Relaxed structures: I41md NbP(001) on C2/c Al2Ge2O7(11-1)

9 cells of NbP(001) on 2 of Al2Ge2O7(11-1), with [010] along [112]; the film is strained by +2.1% and −2.4% in the plane and +0.3% along its normal. The learned potential PET-MAD placed the film on the substrate, for up to three pairs of terminations. DFT then relaxed up to 6 Å on each side of the interface, with the rest of the substrate held and the rest of the film rigid, and the same atoms of each slab alone.

The interface (32 Al, 32 Ge, 45 Nb, 112 O and 45 P atoms), relaxed in r2SCAN+rVV10:
266
Lattice="2.7283 9.4979 0 -10.4957 0 0 0 0 48" pbc="T T F"
O -9.306 3.184 7.364
O -4.058 3.184 7.364
O -5.637 8.17 7.362
O -0.389 8.17 7.362
O -6.202 0.907 7.475
O -0.955 0.907 7.475
O -7.34 5.636 7.557
O -2.092 5.636 7.557
Al -8.706 4.681 8.099
Al -3.458 4.681 8.099
Al -7.582 0.036 8.19
Al -2.334 0.036 8.19
Ge -5.016 1.966 8.183
Ge 0.232 1.966 8.183
Ge -6.171 6.751 8.22
Ge -0.923 6.751 8.22
O -4.757 5.766 8.822
O 0.491 5.766 8.822
O -8.981 1.031 9.171
O -3.733 1.031 9.171
O -6.014 2.93 9.209
O -0.766 2.93 9.209
O -4.25 8.814 9.613
O 0.998 8.814 9.613
O -6.799 7.374 9.743
O -1.551 7.374 9.743
O -8.43 4.198 9.845
O -3.182 4.198 9.845
Ge -2.966 8.072 10.408
Ge 2.282 8.072 10.408
Ge -6.938 3.519 10.52
Ge -1.69 3.519 10.52
Al -4.414 5.262 10.7
Al 0.834 5.262 10.7
Al -8.902 0.973 11.129
Al -3.655 0.973 11.129
O -5.996 4.755 11.207
O -0.749 4.755 11.207
O -7.407 2.079 11.436
O -2.159 2.079 11.436
O -3.72 6.794 11.352
O 1.528 6.794 11.352
O -7.661 9.399 11.441
O -2.413 9.399 11.441
O -4.763 2.108 12.162
O 0.485 2.108 12.162
O -5.104 9.383 12.181
O 0.144 9.383 12.181
Al -6.289 0.96 12.417
Al -1.041 0.96 12.417
O -8.827 4.67 12.383
O -3.579 4.67 12.383
O -6.626 6.946 12.721
O -1.378 6.946 12.721
Al -8.202 6.269 12.99
Al -2.954 6.269 12.99
Ge -4.331 3.382 13.342
Ge 0.917 3.382 13.342
Ge -5.578 8.135 13.353
Ge -0.33 8.135 13.353
O -5.865 3.981 13.919
O -0.617 3.981 13.919
O -4.105 7.334 13.918
O 1.143 7.334 13.918
O -6.22 0.72 14.135
O -0.972 0.72 14.135
O -8.546 2.745 14.542
O -3.299 2.745 14.542
O -7.932 5.629 14.759
O -2.685 5.629 14.759
O -6.173 8.982 14.757
O -0.925 8.982 14.757
Ge -10.435 0.083 15.335
Ge -5.187 0.083 15.335
Ge -6.46 4.828 15.324
Ge -1.212 4.828 15.324
Al -3.836 6.694 15.687
Al 1.412 6.694 15.687
O -5.412 6.018 15.956
O -0.164 6.018 15.956
Al -8.477 2.505 16.26
Al -3.229 2.505 16.26
O -3.211 8.293 16.294
O 2.037 8.293 16.294
O -10.004 1.388 16.447
O -4.756 1.388 16.447
O -6.942 3.612 16.52
O -1.694 3.612 16.52
O -7.387 1.361 17.164
O -2.139 1.361 17.164
O -4.325 3.585 17.237
O 0.923 3.585 17.237
Al -5.851 2.468 17.424
Al -0.603 2.468 17.424
O -8.389 6.178 17.391
O -3.141 6.178 17.391
O -6.188 8.454 17.728
O -0.94 8.454 17.728
Al -7.764 7.778 17.997
Al -2.516 7.778 17.997
Ge -3.893 4.891 18.349
Ge 1.355 4.891 18.349
Ge -7.868 0.145 18.36
Ge -2.62 0.145 18.36
O -5.427 5.489 18.927
O -0.179 5.489 18.927
O -3.668 8.843 18.925
O 1.58 8.843 18.925
O -5.782 2.228 19.143
O -0.534 2.228 19.143
O -8.109 4.253 19.549
O -2.861 4.253 19.549
O -8.464 0.993 19.765
O -3.216 0.993 19.765
O -7.495 7.137 19.767
O -2.247 7.137 19.767
Ge -9.998 1.591 20.343
Ge -4.75 1.591 20.343
Ge -6.022 6.336 20.331
Ge -0.775 6.336 20.331
Al -3.398 8.202 20.694
Al 1.85 8.202 20.694
O -4.975 7.526 20.963
O 0.273 7.526 20.963
O -5.511 0.297 21.284
O -0.291 0.328 21.297
Al -8.041 4.015 21.271
Al -2.8 4.027 21.278
O -9.583 2.917 21.444
O -4.327 2.899 21.459
O -6.505 5.127 21.526
O -1.247 5.121 21.526
O -6.935 2.867 22.164
O -1.739 2.885 22.222
O -3.889 5.119 22.27
O 1.418 5.091 22.322
Al -5.415 3.99 22.427
Al -0.168 3.988 22.441
O -2.659 7.632 22.399
O -7.951 7.726 22.433
O -3.179 0.39 22.523
O -8.487 0.479 22.549
Al -2.015 9.244 22.926
Al -7.321 9.346 23.002
Ge -7.452 1.604 23.295
Ge -2.217 1.566 23.306
Ge -8.586 6.395 23.417
Ge -3.47 6.411 23.415
O -5.997 0.734 23.867
O -4.927 7.234 23.934
O -0.751 0.842 23.959
O -0.151 3.796 24.147
O 0.372 6.923 24.078
O -5.353 3.844 24.16
O -7.414 5.954 24.574
O -3.088 2.086 24.729
O -8.134 2.351 24.701
O -1.633 8.695 24.678
O -2.653 5.728 24.759
O -6.859 8.927 24.786
Ge -4.539 2.872 25.295
Ge -9.543 3.224 25.312
Ge -0.22 7.883 25.381
Ge -5.505 7.994 25.378
Al -5.538 0.169 25.608
Al -0.306 0.336 25.837
O 0.79 9.121 26.133
O -5.587 1.821 26.253
O 0.119 2.026 26.321
O -8.87 4.473 26.306
Al -7.289 5.54 26.293
O -4.206 8.819 26.261
Al -2.952 5.338 26.464
O -3.807 3.736 26.632
O -6.139 7.001 26.668
O -0.83 7.23 26.845
Nb -0.409 8.917 28.238
Nb -6.364 0.608 28.305
Nb -9.577 1.532 28.316
Nb -2.321 2.886 28.287
Nb -5.39 3.802 28.281
Nb -4.547 6.896 28.294
Nb -7.651 7.927 28.298
Nb -8.6 4.864 28.413
Nb -1.325 5.905 28.441
P -1.161 0.607 29.179
P -4.254 1.589 29.156
P -7.519 2.697 29.153
P -0.207 3.762 29.197
P -2.524 8.024 29.24
P -5.669 9.068 29.226
P -3.403 4.888 29.313
P -6.53 5.813 29.308
P 0.82 6.926 29.275
Nb -4.744 0.085 31.11
Nb -7.933 1.121 31.121
Nb -0.645 2.174 31.117
Nb -3.844 3.223 31.125
Nb 1.177 8.527 31.149
Nb -7.037 4.266 31.158
Nb 0.265 5.332 31.156
Nb -2.928 6.419 31.175
Nb -6.113 7.457 31.153
P -9.994 0.084 32.096
P -2.694 1.133 32.099
P -5.884 2.171 32.095
P -9.091 3.217 32.099
P -1.795 4.284 32.103
P -4.981 5.331 32.117
P -8.169 6.401 32.112
P -0.866 7.461 32.107
P -4.072 8.53 32.108
Nb -1.097 0.595 34.001
Nb -4.292 1.651 34.001
Nb -7.488 2.706 34.001
Nb -0.187 3.761 34.001
Nb -3.383 4.817 34.001
Nb -6.578 5.872 34.001
Nb 0.722 6.927 34.001
Nb -2.473 7.983 34.001
Nb -5.669 9.038 34.001
P -6.343 0.596 34.953
P -9.539 1.651 34.953
P -2.239 2.707 34.953
P -5.434 3.762 34.953
P -8.63 4.817 34.953
P -1.329 5.873 34.953
P -4.525 6.928 34.953
P -7.72 7.983 34.953
P -0.42 9.039 34.953
Nb -9.99 0.067 36.849
Nb -2.69 1.122 36.849
Nb -5.885 2.178 36.849
Nb -9.081 3.233 36.849
Nb -1.781 4.288 36.849
Nb -4.976 5.343 36.849
Nb -8.171 6.399 36.849
Nb -0.871 7.454 36.849
Nb -4.066 8.509 36.849
P -4.744 0.068 37.819
P -7.939 1.123 37.819
P -0.639 2.179 37.819
P -3.834 3.234 37.819
P -7.03 4.289 37.819
P 0.271 5.345 37.819
P -2.925 6.4 37.819
P -6.12 7.455 37.819
P 1.18 8.511 37.819
Nb -6.339 0.591 39.747
Nb -9.535 1.647 39.747
Nb -2.235 2.702 39.747
Nb -5.43 3.757 39.747
Nb -8.625 4.812 39.747
Nb -1.325 5.868 39.747
Nb -4.521 6.923 39.747
Nb -7.716 7.979 39.747
Nb -0.416 9.034 39.747
P -1.093 0.591 40.645
P -4.289 1.647 40.645
P -7.484 2.702 40.645
P -0.184 3.757 40.645
P -3.38 4.813 40.645
P -6.575 5.868 40.645
P 0.725 6.923 40.645
P -2.47 7.979 40.645
P -5.665 9.034 40.645

The strained slab of I41md NbP(001) alone (45 Nb and 45 P atoms), relaxed in r2SCAN+rVV10:
90
Lattice="2.7283 9.4979 0 -10.4957 0 0 0 0 25.6" pbc="T T F"
Nb -6.446 0.716 6.615
Nb -9.642 1.772 6.615
Nb -2.341 2.827 6.615
Nb -5.537 3.882 6.615
Nb -8.732 4.938 6.615
Nb -1.432 5.993 6.615
Nb -4.627 7.048 6.615
Nb -7.823 8.104 6.615
Nb -0.522 9.159 6.615
P -1.198 0.716 7.452
P -4.394 1.771 7.452
P -7.589 2.827 7.452
P -0.289 3.882 7.452
P -3.484 4.937 7.452
P -6.68 5.993 7.452
P 0.621 7.048 7.452
P -2.575 8.103 7.452
P -5.77 9.159 7.452
Nb -4.848 0.188 9.367
Nb -8.044 1.243 9.367
Nb -0.743 2.299 9.367
Nb -3.939 3.354 9.367
Nb -7.134 4.409 9.367
Nb 0.166 5.465 9.367
Nb -3.029 6.52 9.367
Nb -6.225 7.575 9.367
Nb 1.075 8.631 9.367
P -10.096 0.188 10.338
P -2.796 1.243 10.338
P -5.991 2.299 10.338
P -9.187 3.354 10.338
P -1.886 4.409 10.338
P -5.082 5.465 10.338
P -8.277 6.52 10.338
P -0.977 7.575 10.338
P -4.172 8.63 10.338
Nb -1.198 0.715 12.228
Nb -4.394 1.77 12.228
Nb -7.589 2.826 12.228
Nb -0.289 3.881 12.228
Nb -3.484 4.936 12.228
Nb -6.679 5.992 12.228
Nb 0.621 7.047 12.228
Nb -2.575 8.102 12.228
Nb -5.77 9.158 12.228
P -6.445 0.716 13.181
P -9.64 1.771 13.181
P -2.34 2.826 13.181
P -5.535 3.882 13.181
P -8.731 4.937 13.181
P -1.43 5.992 13.181
P -4.626 7.048 13.181
P -7.821 8.103 13.181
P -0.521 9.158 13.181
Nb -10.091 0.187 15.077
Nb -2.791 1.242 15.077
Nb -5.987 2.297 15.077
Nb -9.182 3.353 15.077
Nb -1.882 4.408 15.077
Nb -5.077 5.463 15.077
Nb -8.273 6.519 15.077
Nb -0.972 7.574 15.077
Nb -4.168 8.629 15.077
P -4.845 0.188 16.047
P -8.04 1.243 16.047
P -0.74 2.298 16.047
P -3.935 3.354 16.047
P -7.131 4.409 16.047
P 0.169 5.464 16.047
P -3.026 6.52 16.047
P -6.221 7.575 16.047
P 1.079 8.63 16.047
Nb -6.441 0.711 17.974
Nb -9.636 1.766 17.974
Nb -2.336 2.822 17.974
Nb -5.531 3.877 17.974
Nb -8.727 4.932 17.974
Nb -1.426 5.988 17.974
Nb -4.622 7.043 17.974
Nb -7.817 8.098 17.974
Nb -0.517 9.153 17.974
P -1.195 0.711 18.872
P -4.39 1.766 18.872
P -7.586 2.822 18.872
P -0.285 3.877 18.872
P -3.481 4.932 18.872
P -6.676 5.988 18.872
P 0.624 7.043 18.872
P -2.571 8.098 18.872
P -5.767 9.154 18.872
